Relaxed structures: Pm-3m KMgF3(110) on R-3m RbLaO2(10-14)

4 cells of KMgF3(110) on 3 of RbLaO2(10-14), with [001] along [20-2-1]; the film is strained by −0.1% and −1.5% in the plane and +0.6% along its normal. The learned potential PET-MAD placed the film on the substrate, for up to three pairs of terminations. DFT then relaxed up to 6 Å on each side of the interface, with the rest of the substrate held and the rest of the film rigid, and the same atoms of each slab alone.

The interface (84 F, 28 K, 21 La, 28 Mg, 42 O and 21 Rb atoms), relaxed in r2SCAN+rVV10:
224
Lattice="0 7.7844 0 -11.1671 0 0 0 0 51.84" pbc="T T F"
Rb -11.164 4.903 6.766
Rb -7.441 4.903 6.766
Rb -3.719 4.903 6.766
O -9.307 7.276 6.968
O -5.585 7.276 6.968
O -1.862 7.276 6.968
La -7.446 0.943 7.083
La -3.724 0.943 7.083
La -0.002 0.943 7.083
O -9.306 2.611 7.266
O -5.584 2.611 7.266
O -1.861 2.611 7.266
O -11.164 1.218 9.408
O -7.442 1.218 9.408
O -3.72 1.218 9.408
La -9.309 2.841 9.634
La -5.586 2.841 9.634
La -1.864 2.841 9.634
Rb -9.303 6.656 9.702
Rb -5.58 6.656 9.702
Rb -1.858 6.656 9.702
O -7.444 4.396 9.912
O -3.722 4.396 9.912
O 0 4.396 9.912
O -9.306 2.97 12.125
O -5.583 2.97 12.125
O -1.861 2.97 12.125
Rb -7.445 0.664 12.363
Rb -3.722 0.664 12.363
Rb 0 0.664 12.363
La -7.445 4.557 12.363
La -3.722 4.557 12.363
La 0 4.557 12.363
O -9.306 6.144 12.601
O -5.583 6.144 12.601
O -1.861 6.144 12.601
O -7.445 4.75 14.813
O -3.722 4.75 14.813
O 0 4.75 14.813
Rb -9.306 2.445 15.051
Rb -5.583 2.445 15.051
Rb -1.861 2.445 15.051
La -9.306 6.337 15.051
La -5.583 6.337 15.051
La -1.861 6.337 15.051
O -7.445 0.139 15.289
O -3.722 0.139 15.289
O 0 0.139 15.289
O -9.306 6.53 17.5
O -5.583 6.53 17.5
O -1.861 6.53 17.5
La -7.445 0.332 17.738
La -3.722 0.332 17.738
La 0 0.332 17.738
Rb -7.445 4.224 17.738
Rb -3.722 4.224 17.738
Rb 0 4.224 17.738
O -9.306 1.919 17.976
O -5.583 1.919 17.976
O -1.861 1.919 17.976
O -7.441 0.511 20.192
O -3.728 0.503 20.201
O -0.005 0.515 20.201
La -9.296 2.072 20.423
La -1.881 2.072 20.45
Rb -9.29 5.987 20.366
Rb -1.877 6.012 20.444
La -5.581 2.089 20.477
Rb -5.591 6.001 20.491
O -7.425 3.682 20.724
O -0.017 3.713 20.653
O -3.737 3.71 20.77
O -9.355 2.273 22.797
O -1.825 2.287 22.826
O -5.585 2.268 22.888
La -11.153 3.929 22.948
La -7.5 3.857 23.116
O -9.311 5.372 23.07
Rb -11.123 0.021 23.226
La -3.708 3.879 23.165
Rb -7.506 7.74 23.152
Rb -3.71 7.766 23.242
O -1.824 5.382 23.325
O -5.641 5.298 23.612
F -2.952 3.542 25.631
F -8.21 3.627 25.707
F -8.293 7.661 25.733
F -2.746 7.71 25.758
K -1.492 5.586 26.066
K -6.802 5.678 26.18
F -9.961 1.748 26.832
K -1.462 1.789 26.827
F -9.938 5.625 26.769
K -7.016 1.73 26.892
F -4.211 5.634 26.934
F -4.396 1.726 27.007
Mg -9.613 3.701 26.993
Mg -9.65 7.56 27.024
Mg -4.122 3.679 27.08
Mg -4.055 7.577 27.098
F -5.672 3.744 28.218
F -0.039 3.708 28.17
F -5.667 7.506 28.196
F -0.06 7.563 28.179
F -2.811 3.643 28.453
F -8.423 3.654 28.474
F -8.436 7.595 28.489
F -2.839 7.619 28.534
F -6.885 1.732 29.732
F -1.289 1.74 29.744
Mg -1.32 3.696 29.725
Mg -6.927 7.555 29.746
Mg -1.321 7.564 29.741
K -9.734 1.738 29.796
K -4.137 1.74 29.831
Mg -6.933 3.694 29.752
K -9.733 5.622 29.771
F -6.935 5.625 29.825
K -4.133 5.623 29.795
F -1.325 5.628 29.798
F -11.069 3.681 31.127
F -5.493 3.675 31.136
F -11.062 7.573 31.127
F -5.485 7.575 31.129
F -8.288 3.661 31.204
F -2.7 3.671 31.19
F -8.28 7.589 31.209
F -2.684 7.582 31.217
F -9.703 1.733 32.582
K -6.911 1.733 32.582
F -4.119 1.733 32.582
K -1.328 1.733 32.582
Mg -9.703 3.679 32.582
Mg -4.119 3.679 32.582
F -9.703 5.625 32.582
K -6.911 5.625 32.582
F -4.119 5.625 32.582
K -1.328 5.625 32.582
Mg -9.703 7.571 32.582
Mg -4.119 7.571 32.582
F -11.099 3.679 33.987
F -8.307 3.679 33.987
F -5.515 3.679 33.987
F -2.724 3.679 33.987
F -11.099 7.571 33.987
F -8.307 7.571 33.987
F -5.515 7.571 33.987
F -2.724 7.571 33.987
K -9.703 1.733 35.392
F -6.911 1.733 35.392
K -4.119 1.733 35.392
F -1.328 1.733 35.392
Mg -6.911 3.679 35.392
Mg -1.328 3.679 35.392
K -9.703 5.625 35.392
F -6.911 5.625 35.392
K -4.119 5.625 35.392
F -1.328 5.625 35.392
Mg -6.911 7.571 35.392
Mg -1.328 7.571 35.392
F -11.099 3.679 36.797
F -8.307 3.679 36.797
F -5.515 3.679 36.797
F -2.724 3.679 36.797
F -11.099 7.571 36.797
F -8.307 7.571 36.797
F -5.515 7.571 36.797
F -2.724 7.571 36.797
F -9.703 1.733 38.201
K -6.911 1.733 38.201
F -4.119 1.733 38.201
K -1.328 1.733 38.201
Mg -9.703 3.679 38.201
Mg -4.119 3.679 38.201
F -9.703 5.625 38.201
K -6.911 5.625 38.201
F -4.119 5.625 38.201
K -1.328 5.625 38.201
Mg -9.703 7.571 38.201
Mg -4.119 7.571 38.201
F -11.099 3.679 39.606
F -8.307 3.679 39.606
F -5.515 3.679 39.606
F -2.724 3.679 39.606
F -11.099 7.571 39.606
F -8.307 7.571 39.606
F -5.515 7.571 39.606
F -2.724 7.571 39.606
K -9.738 1.73 40.991
F -6.902 1.733 41.018
K -4.155 1.73 40.991
F -1.319 1.733 41.018
Mg -6.918 3.679 41.03
Mg -1.334 3.679 41.03
K -9.738 5.622 40.991
F -6.902 5.625 41.018
K -4.155 5.622 40.991
F -1.319 5.625 41.018
Mg -6.918 7.571 41.03
Mg -1.334 7.571 41.03
F -8.399 3.679 42.315
F -2.816 3.679 42.315
F -8.399 7.571 42.315
F -2.816 7.571 42.315
F -5.622 3.68 42.553
F -0.038 3.68 42.553
F -5.622 7.572 42.553
F -0.038 7.572 42.553
Mg -9.647 3.68 43.768
Mg -4.063 3.68 43.768
Mg -9.647 7.573 43.768
Mg -4.063 7.573 43.768
F -9.953 1.734 43.904
F -4.369 1.734 43.904
F -9.953 5.626 43.904
F -4.369 5.626 43.904
K -7.033 1.737 44.035
K -1.45 1.737 44.035
K -7.033 5.629 44.035
K -1.45 5.629 44.035
F -8.295 3.682 45.056
F -2.712 3.682 45.056
F -8.295 7.574 45.056
F -2.712 7.574 45.056

The strained slab of Pm-3m KMgF3(110) alone (84 F, 28 K and 28 Mg atoms), relaxed in r2SCAN+rVV10:
140
Lattice="0 7.7844 0 -11.1671 0 0 0 0 33.6" pbc="T T F"
F -8.286 3.659 7.154
F -2.7 3.657 7.156
F -8.285 7.551 7.154
F -2.7 7.552 7.156
K -7.037 1.712 8.144
K -7.036 5.605 8.143
K -1.452 5.604 8.144
K -1.454 1.712 8.156
F -9.947 1.712 8.297
F -4.364 1.712 8.297
F -9.946 5.604 8.297
F -4.362 5.604 8.295
Mg -9.652 3.658 8.421
Mg -4.068 3.658 8.421
Mg -9.652 7.55 8.421
Mg -4.068 7.55 8.421
F -5.641 3.658 9.62
F -0.057 3.658 9.621
F -5.641 7.549 9.62
F -0.057 7.549 9.622
F -8.426 3.656 9.894
F -2.843 3.657 9.895
F -8.426 7.549 9.894
F -2.843 7.55 9.895
K -9.74 1.71 11.199
F -6.913 1.711 11.168
K -4.158 1.71 11.197
F -1.33 1.711 11.167
Mg -6.926 3.657 11.155
Mg -1.343 3.657 11.156
K -9.74 5.601 11.197
F -6.914 5.603 11.168
K -4.157 5.603 11.198
F -1.33 5.603 11.168
Mg -6.927 7.549 11.155
Mg -1.343 7.549 11.156
F -11.083 3.656 12.546
F -5.499 3.657 12.546
F -11.083 7.549 12.546
F -5.5 7.548 12.546
F -8.289 3.656 12.614
F -2.705 3.656 12.614
F -8.289 7.549 12.614
F -2.705 7.549 12.614
F -9.71 1.71 13.991
K -6.918 1.71 13.991
F -4.126 1.71 13.991
K -1.334 1.71 13.991
Mg -9.71 3.656 13.991
Mg -4.126 3.656 13.991
F -9.71 5.602 13.991
K -6.918 5.602 13.991
F -4.126 5.602 13.991
K -1.334 5.602 13.991
Mg -9.71 7.548 13.991
Mg -4.126 7.548 13.991
F -11.105 3.656 15.396
F -8.314 3.656 15.396
F -5.522 3.656 15.396
F -2.73 3.656 15.396
F -11.105 7.548 15.396
F -8.314 7.548 15.396
F -5.522 7.548 15.396
F -2.73 7.548 15.396
K -9.71 1.71 16.801
F -6.918 1.71 16.801
K -4.126 1.71 16.801
F -1.334 1.71 16.801
Mg -6.918 3.656 16.801
Mg -1.334 3.656 16.801
K -9.71 5.602 16.801
F -6.918 5.602 16.801
K -4.126 5.602 16.801
F -1.334 5.602 16.801
Mg -6.918 7.548 16.801
Mg -1.334 7.548 16.801
F -11.105 3.656 18.205
F -8.314 3.656 18.205
F -5.522 3.656 18.205
F -2.73 3.656 18.205
F -11.105 7.548 18.205
F -8.314 7.548 18.205
F -5.522 7.548 18.205
F -2.73 7.548 18.205
F -9.71 1.71 19.61
K -6.918 1.71 19.61
F -4.126 1.71 19.61
K -1.334 1.71 19.61
Mg -9.71 3.656 19.61
Mg -4.126 3.656 19.61
F -9.71 5.602 19.61
K -6.918 5.602 19.61
F -4.126 5.602 19.61
K -1.334 5.602 19.61
Mg -9.71 7.548 19.61
Mg -4.126 7.548 19.61
F -11.105 3.656 21.015
F -8.314 3.656 21.015
F -5.522 3.656 21.015
F -2.73 3.656 21.015
F -11.105 7.548 21.015
F -8.314 7.548 21.015
F -5.522 7.548 21.015
F -2.73 7.548 21.015
K -9.745 1.707 22.399
F -6.909 1.71 22.427
K -4.161 1.707 22.399
F -1.326 1.71 22.427
Mg -6.924 3.656 22.439
Mg -1.341 3.656 22.439
K -9.745 5.599 22.399
F -6.909 5.602 22.427
K -4.161 5.599 22.399
F -1.326 5.602 22.427
Mg -6.924 7.548 22.439
Mg -1.341 7.548 22.439
F -8.406 3.656 23.724
F -2.822 3.656 23.724
F -8.406 7.548 23.724
F -2.822 7.548 23.724
F -5.629 3.657 23.962
F -0.045 3.657 23.962
F -5.629 7.549 23.962
F -0.045 7.549 23.962
Mg -9.653 3.658 25.177
Mg -4.07 3.658 25.177
Mg -9.653 7.55 25.177
Mg -4.07 7.55 25.177
F -9.959 1.711 25.312
F -4.375 1.711 25.312
F -9.959 5.604 25.312
F -4.375 5.604 25.312
K -7.04 1.714 25.444
K -1.456 1.714 25.444
K -7.04 5.606 25.444
K -1.456 5.606 25.444
F -8.302 3.659 26.465
F -2.718 3.659 26.465
F -8.302 7.551 26.465
F -2.718 7.551 26.465
